Relaxed structures from a DFT study of a stack of nitrided SiO2 on Si(001)

They can include metastable forms and reference structures, such as a clean host or a free molecule. Learned potentials proposed many of the starting structures, and made any amorphous part.

A periodic cell (H5N9O79Si169), relaxed in r2SCAN:
262
Lattice="12.1738 0 0 0 12.1738 0 0.1774 0.0424 29.7856" pbc="T T T"
O 0.746 5.766 0.131
O 4.862 9.845 0.167
O 7.216 2.59 0.305
Si 10.697 11.719 0.333
Si 1.613 0.287 0.368
Si 8.765 3.045 0.555
O 1.289 3.407 0.641
Si 4.033 5.38 0.552
Si 10.767 7.877 0.595
Si 6.361 10.362 0.608
Si 5.782 1.912 0.666
Si 8.487 6.993 0.728
Si 3.416 9.277 0.721
Si 0.075 6.337 1.558
Si 9.792 1.256 1.734
Si 1.412 2.206 1.748
Si 10.943 9.872 1.808
Si 4.855 3.662 1.903
Si 8.612 4.961 1.885
Si 3.756 7.289 1.874
Si 7.348 8.642 1.904
Si 6.105 0.034 2.001
Si 2.419 10.934 1.966
Si 11.643 1.84 3.102
Si 10.559 5.438 3.091
Si 1.839 6.754 3.123
Si 8.027 0.615 3.217
Si 6.738 4.322 3.198
Si 5.556 7.917 3.242
Si 9.165 9.283 3.246
Si 0.595 10.301 3.246
Si 3.079 2.968 3.252
Si 4.241 11.64 3.299
Si 9.856 7.326 4.446
Si 0.035 0.025 4.531
Si 7.378 2.473 4.534
Si 11.054 3.648 4.523
Si 2.429 4.882 4.487
Si 6.147 6.104 4.601
Si 1.252 8.505 4.587
Si 4.898 9.759 4.57
Si 3.701 1.244 4.689
Si 8.579 11.026 4.661
Si 9.207 3.079 5.892
Si 0.661 4.277 5.914
Si 4.269 5.487 5.882
Si 8.025 6.721 5.87
Si 11.601 7.917 5.92
Si 3.086 9.133 5.929
Si 6.723 10.379 5.941
Si 1.836 0.62 5.955
Si 5.574 1.86 5.951
Si 10.429 11.612 5.962
Si 6.14 0.022 7.308
Si 9.803 1.268 7.288
Si 1.26 2.469 7.294
Si 4.916 3.69 7.278
Si 8.6 4.908 7.264
Si 0.045 6.101 7.28
Si 3.691 7.301 7.278
Si 7.374 8.533 7.257
Si 11.019 9.752 7.288
Si 2.471 10.957 7.288
Si 7.983 0.628 8.639
Si 3.092 3.07 8.647
Si 6.751 4.314 8.623
Si 10.407 5.515 8.65
Si 5.537 7.914 8.62
Si 9.182 9.15 8.638
Si 4.299 11.58 8.643
Si 11.617 1.869 8.658
Si 1.869 6.707 8.651
Si 0.668 10.338 8.66
Si 0.06 0.013 9.981
Si 3.683 1.232 9.991
Si 7.366 2.469 9.964
Si 11.029 3.705 10.008
Si 2.506 4.902 10.027
Si 6.15 6.123 10.023
Si 9.787 7.335 10.022
Si 1.26 8.514 10.038
Si 4.901 9.736 9.988
Si 8.577 10.97 10
Si 5.528 1.855 11.299
Si 9.191 3.095 11.324
Si 6.73 10.346 11.333
Si 10.422 11.57 11.337
Si 1.869 0.606 11.365
Si 0.681 4.288 11.382
Si 4.326 5.543 11.406
Si 7.971 6.722 11.4
Si 11.599 7.932 11.407
Si 3.086 9.128 11.394
Si 9.838 1.262 12.623
Si 6.081 12.185 12.635
Si 1.31 2.445 12.715
Si 4.985 3.678 12.681
Si 8.586 4.874 12.746
Si 7.339 8.555 12.748
Si 2.423 10.942 12.75
Si 12.218 6.095 12.757
Si 3.71 7.36 12.829
Si 10.996 9.779 12.763
Si 7.959 0.663 13.854
Si 11.647 1.817 14.044
Si 3.187 3.057 14.019
Si 4.269 11.561 14.04
Si 6.77 4.253 14.113
Si 10.416 5.419 14.126
Si 1.827 6.735 14.148
Si 9.158 9.185 14.101
Si 5.566 7.981 14.2
Si 0.611 10.358 14.196
Si 8.526 11.135 15.308
Si 3.756 1.231 15.383
Si 7.409 2.363 15.362
Si 2.523 4.843 15.37
Si 9.789 7.291 15.377
Si 12.186 0.053 15.533
Si 11.042 3.571 15.493
Si 6.163 6.049 15.499
Si 1.18 8.526 15.6
Si 4.958 9.887 15.555
Si 5.754 1.287 16.628
Si 1.865 0.92 16.742
Si 9.365 2.415 16.676
Si 0.879 3.871 16.712
Si 4.17 5.821 16.73
Si 7.931 6.974 16.726
Si 6.617 11.228 16.699
Si 10.113 12.18 16.697
Si 3.186 8.893 16.808
Si 11.378 8.072 16.887
H 10.791 9.44 16.945
O 3.708 7.36 17.033
O 7.253 8.491 17.016
O 1.39 2.408 17.285
H 5.581 1.848 17.994
O 0.724 4.891 17.973
O 2.333 12.155 18.009
O 9.02 3.217 18.111
O 4.23 5.167 18.228
N 9.96 11.344 18.247
O 0.416 10.482 18.383
N 7.182 10.804 18.362
Si 7.042 9.1 18.522
N 3.008 9.49 18.451
Si 1.955 10.799 18.822
Si 8.411 6.685 19.023
O 5.568 8.722 19.031
Si 8.472 11.665 19.103
Si 11.194 7.467 19.242
Si 11.199 10.582 19.21
O 8.194 1.093 19.296
O 8.137 8.28 19.416
Si 8.38 2.696 19.512
Si 0.841 5.225 19.549
O 7.143 5.842 19.549
Si 4.072 8.74 19.615
Si 3.809 5.593 19.743
N 9.95 6.205 19.676
O 0.43 6.793 19.734
O 6.904 3.287 19.888
O 3.707 7.196 19.956
O 2.341 4.979 20.09
N 10.97 9.02 20.052
O 11.883 4.343 20.302
O 1.964 11.036 20.419
O 11.338 11.706 20.395
Si 6.546 4.731 20.549
O 8.76 11.147 20.619
Si 10.363 4.798 20.706
O 4.948 4.925 20.687
N 9.393 3.297 20.799
O 4.051 9.629 20.976
Si 10.087 11.672 21.43
Si 2.918 10.582 21.643
Si 10.74 9.013 21.79
O 7.34 4.989 21.942
O 9.821 0.894 22.1
O 9.432 8.183 22.247
Si 9.306 2.4 22.314
O 10.48 5.342 22.251
O 3.474 11.949 22.298
O 10.488 10.493 22.433
O 12.045 8.468 22.585
O 2.169 9.713 22.767
O 7.841 2.24 23.033
O 5.843 0.508 23.084
O 10.377 3.008 23.345
Si 7.048 5.642 23.391
Si 10.986 4.488 23.537
O 5.45 5.527 23.475
O 7.436 7.208 23.544
Si 4.304 0.323 23.557
O 0.421 4.439 23.606
Si 0.95 9.104 23.615
Si 8.745 8.159 23.725
Si 6.985 1.228 23.987
O 2.896 5.238 24.001
O 3.851 1.777 24.151
O 8.391 9.644 24.302
O 7.792 4.774 24.539
O 7.921 0.072 24.569
Si 4.369 5.431 24.64
O 1.431 7.908 24.589
O 0.368 10.269 24.562
Si 1.571 4.639 24.712
H 9.663 7.524 24.664
O 4.15 11.4 24.741
O 10.374 5.035 24.925
O 10.289 11.446 25.085
O 6.183 1.956 25.236
Si 8.734 10.991 25.152
Si 4.625 2.459 25.436
O 1.876 3.292 25.545
O 4.659 4.082 25.493
O 4.507 6.79 25.505
Si 8.973 4.633 25.646
Si 11.663 10.913 25.739
O 1.096 5.651 25.858
O 5.355 9.39 25.888
Si 0.894 7.224 25.954
Si 4.353 10.653 26.142
O 11.497 7.439 26.22
O 9.049 3.133 26.25
Si 5.257 7.863 26.463
O 0.356 12.05 26.487
O 2.971 10.003 26.711
O 8.362 10.758 26.706
O 6.735 7.356 26.794
N 3.769 2.042 26.895
O 8.707 5.643 26.858
O 11.258 9.878 26.905
Si 2.285 2.931 27.072
O 1.691 7.778 27.232
O 9.211 8.191 27.248
O 4.85 11.745 27.25
Si 10.809 8.399 27.317
O 10.794 1.482 27.474
Si 8.142 7.006 27.485
Si 9.391 2.26 27.582
O 1.149 2.02 27.733
Si 2.86 8.739 27.732
Si 12.241 0.84 27.76
N 8.228 1.043 27.85
H 7.262 1.34 27.78
O 4.291 7.96 27.764
Si 4.206 0.845 28.046
O 2.336 4.243 28.048
Si 8.439 11.544 28.12
O 9.536 3.307 28.83
O 11.341 8.084 28.797
O 9.86 11.325 28.896
O 2.944 0.411 28.968
O 5.343 1.479 29.008
O 7.292 10.848 29.024
O 7.928 6.795 29.059
H 5.119 5.621 29.177
O 2.554 9.189 29.24
N 0.21 0.104 29.343
Si 2.091 4.697 29.604

A periodic cell (H5N9O79Si169), relaxed in HSE06:
262
Lattice="12.1738 0 0 0 12.1738 0 0.1774 0.0424 29.7856" pbc="T T T"
O 0.737 5.75 0.161
O 4.876 9.832 0.188
O 7.216 2.588 0.338
Si 10.701 11.729 0.344
Si 1.613 0.294 0.379
Si 8.763 3.045 0.576
Si 4.021 5.373 0.579
Si 10.767 7.879 0.618
Si 6.369 10.361 0.626
Si 5.781 1.912 0.682
O 1.285 3.397 0.668
Si 3.426 9.272 0.731
Si 8.496 6.988 0.751
Si 0.071 6.335 1.579
Si 9.794 1.258 1.752
Si 1.409 2.2 1.774
Si 10.943 9.879 1.82
Si 4.855 3.659 1.923
Si 8.613 4.958 1.908
Si 3.753 7.286 1.893
Si 7.351 8.639 1.918
Si 6.102 0.032 2.016
Si 2.421 10.932 1.969
Si 11.641 1.838 3.121
Si 10.56 5.439 3.107
Si 1.837 6.755 3.14
Si 8.027 0.612 3.229
Si 6.738 4.32 3.214
Si 3.08 2.965 3.269
Si 5.558 7.914 3.255
Si 9.167 9.284 3.255
Si 0.598 10.301 3.253
Si 4.237 11.639 3.309
Si 0.037 0.021 4.541
Si 7.38 2.47 4.545
Si 11.057 3.647 4.537
Si 2.43 4.881 4.497
Si 9.857 7.327 4.454
Si 6.148 6.103 4.613
Si 1.251 8.507 4.597
Si 4.898 9.757 4.577
Si 3.701 1.24 4.702
Si 8.578 11.024 4.671
Si 9.207 3.078 5.899
Si 0.664 4.276 5.923
Si 4.27 5.486 5.89
Si 8.028 6.721 5.876
Si 11.601 7.917 5.927
Si 3.087 9.132 5.935
Si 6.722 10.377 5.947
Si 1.836 0.617 5.964
Si 5.576 1.857 5.959
Si 10.43 11.609 5.968
Si 6.142 0.02 7.313
Si 9.806 1.266 7.292
Si 1.262 2.467 7.3
Si 4.917 3.688 7.282
Si 8.601 4.907 7.268
Si 0.047 6.1 7.283
Si 3.692 7.3 7.283
Si 7.375 8.531 7.26
Si 11.02 9.75 7.293
Si 2.473 10.954 7.293
Si 7.985 0.626 8.64
Si 3.095 3.068 8.65
Si 6.752 4.313 8.624
Si 5.538 7.912 8.62
Si 9.182 9.148 8.639
Si 4.301 11.578 8.644
Si 11.619 1.868 8.66
Si 10.409 5.513 8.651
Si 1.871 6.705 8.652
Si 0.67 10.334 8.661
Si 3.686 1.23 9.99
Si 7.369 2.468 9.961
Si 11.031 3.704 10.006
Si 2.507 4.9 10.026
Si 6.151 6.121 10.022
Si 9.787 7.333 10.019
Si 1.262 8.511 10.036
Si 4.903 9.733 9.986
Si 8.579 10.968 9.997
Si 0.063 12.185 9.979
Si 5.531 1.853 11.294
Si 9.193 3.095 11.319
Si 6.732 10.345 11.327
Si 10.425 11.567 11.33
Si 1.873 0.603 11.361
Si 0.683 4.287 11.379
Si 4.327 5.541 11.403
Si 7.973 6.72 11.396
Si 11.601 7.929 11.402
Si 3.087 9.124 11.389
Si 9.841 1.259 12.61
Si 6.084 12.182 12.627
Si 1.314 2.443 12.707
Si 4.989 3.675 12.674
Si 8.589 4.873 12.741
Si 7.341 8.554 12.738
Si 2.425 10.938 12.741
Si 12.217 6.094 12.752
Si 3.711 7.357 12.823
Si 11 9.776 12.753
Si 7.964 0.66 13.841
Si 11.649 1.814 14.028
Si 3.191 3.053 14.009
Si 4.273 11.555 14.029
Si 6.774 4.25 14.105
Si 10.417 5.419 14.122
Si 1.827 6.735 14.139
Si 9.162 9.182 14.088
Si 5.569 7.979 14.189
Si 0.614 10.354 14.184
Si 7.413 2.355 15.346
Si 8.535 11.132 15.29
Si 3.759 1.224 15.369
Si 2.523 4.841 15.355
Si 9.788 7.294 15.37
Si 12.19 0.052 15.513
Si 11.044 3.562 15.476
Si 6.166 6.05 15.485
Si 4.964 9.882 15.542
Si 1.182 8.526 15.591
Si 5.761 1.273 16.603
Si 1.867 0.915 16.726
Si 9.368 2.405 16.659
Si 0.881 3.861 16.694
Si 4.17 5.825 16.709
Si 7.928 6.978 16.718
Si 6.629 11.219 16.675
Si 10.119 12.178 16.677
Si 3.19 8.895 16.798
Si 11.375 8.086 16.875
H 10.793 9.457 16.926
O 3.711 7.362 17.006
O 7.238 8.486 17.01
O 1.392 2.4 17.261
H 5.586 1.832 17.969
O 0.721 4.878 17.954
O 2.328 12.148 17.991
O 9.029 3.207 18.093
O 4.229 5.172 18.205
N 9.971 11.349 18.228
N 7.197 10.805 18.336
N 3.014 9.491 18.441
O 0.423 10.469 18.381
Si 7.042 9.104 18.511
Si 1.96 10.798 18.814
Si 8.413 6.687 19.013
O 5.571 8.751 19.036
Si 8.483 11.67 19.078
Si 11.189 7.469 19.228
Si 11.201 10.577 19.196
O 8.201 1.096 19.273
O 8.133 8.278 19.401
Si 8.387 2.697 19.494
Si 0.84 5.225 19.525
O 7.158 5.835 19.545
Si 4.073 8.743 19.608
Si 3.812 5.593 19.719
N 9.953 6.208 19.663
O 0.426 6.791 19.701
O 6.912 3.286 19.871
O 3.721 7.195 19.934
N 10.963 9.019 20.04
O 2.342 4.989 20.063
O 11.884 4.348 20.282
O 1.98 11.046 20.408
O 11.345 11.701 20.376
Si 6.548 4.726 20.536
O 8.768 11.156 20.592
Si 10.368 4.8 20.693
O 4.95 4.92 20.658
N 9.392 3.304 20.785
O 4.035 9.614 20.979
Si 10.092 11.679 21.403
Si 2.913 10.578 21.641
Si 10.729 9.024 21.777
O 7.323 4.98 21.938
O 9.834 0.905 22.063
O 10.494 5.333 22.238
O 9.423 8.202 22.245
Si 9.31 2.4 22.297
O 3.476 11.934 22.308
O 10.479 10.505 22.412
O 12.031 8.486 22.578
O 2.148 9.718 22.76
O 7.852 2.223 23.023
O 5.838 0.511 23.078
O 10.38 3.005 23.327
Si 7.041 5.642 23.384
Si 10.985 4.482 23.531
O 5.444 5.542 23.469
O 7.443 7.202 23.535
Si 4.307 0.311 23.564
O 0.417 4.439 23.627
Si 0.929 9.12 23.612
Si 8.739 8.168 23.722
Si 6.983 1.226 23.979
O 2.893 5.252 24.009
O 3.844 1.758 24.164
O 8.374 9.643 24.314
O 7.779 4.772 24.535
O 7.906 0.067 24.572
Si 4.371 5.434 24.637
O 1.393 7.925 24.593
O 0.355 10.288 24.558
Si 1.573 4.651 24.724
H 9.666 7.539 24.656
O 4.172 11.389 24.748
O 10.353 5.028 24.909
O 10.271 11.436 25.09
O 6.179 1.959 25.221
Si 8.717 10.99 25.162
Si 4.624 2.457 25.433
O 4.66 4.078 25.473
O 4.526 6.784 25.511
O 1.888 3.311 25.559
Si 8.959 4.635 25.642
Si 11.645 10.911 25.742
O 1.106 5.668 25.865
O 5.353 9.387 25.916
Si 0.88 7.236 25.963
O 11.484 7.418 26.248
Si 4.357 10.655 26.157
O 9.045 3.146 26.269
Si 5.253 7.86 26.48
O 0.325 12.045 26.503
O 2.978 10.011 26.726
O 8.354 10.774 26.721
O 8.689 5.65 26.846
O 6.723 7.361 26.843
N 3.778 2.057 26.904
O 11.249 9.86 26.895
Si 2.29 2.936 27.083
O 1.673 7.808 27.232
O 9.203 8.186 27.261
Si 10.799 8.391 27.333
O 4.839 11.757 27.26
O 10.798 1.509 27.492
Si 8.138 7.001 27.504
Si 9.391 2.275 27.599
O 1.156 2.009 27.719
Si 2.855 8.746 27.739
Si 12.235 0.847 27.769
H 7.269 1.349 27.799
O 4.27 7.945 27.765
N 8.233 1.054 27.867
Si 4.207 0.86 28.058
O 2.328 4.232 28.078
Si 8.444 11.556 28.136
O 11.321 8.094 28.817
O 9.528 3.313 28.853
O 9.867 11.342 28.906
O 2.948 0.439 28.988
O 5.343 1.488 29.023
O 7.956 6.775 29.078
O 7.309 10.859 29.053
H 5.101 5.62 29.203
O 2.567 9.188 29.251
N 0.211 0.119 29.355
Si 2.081 4.686 29.631
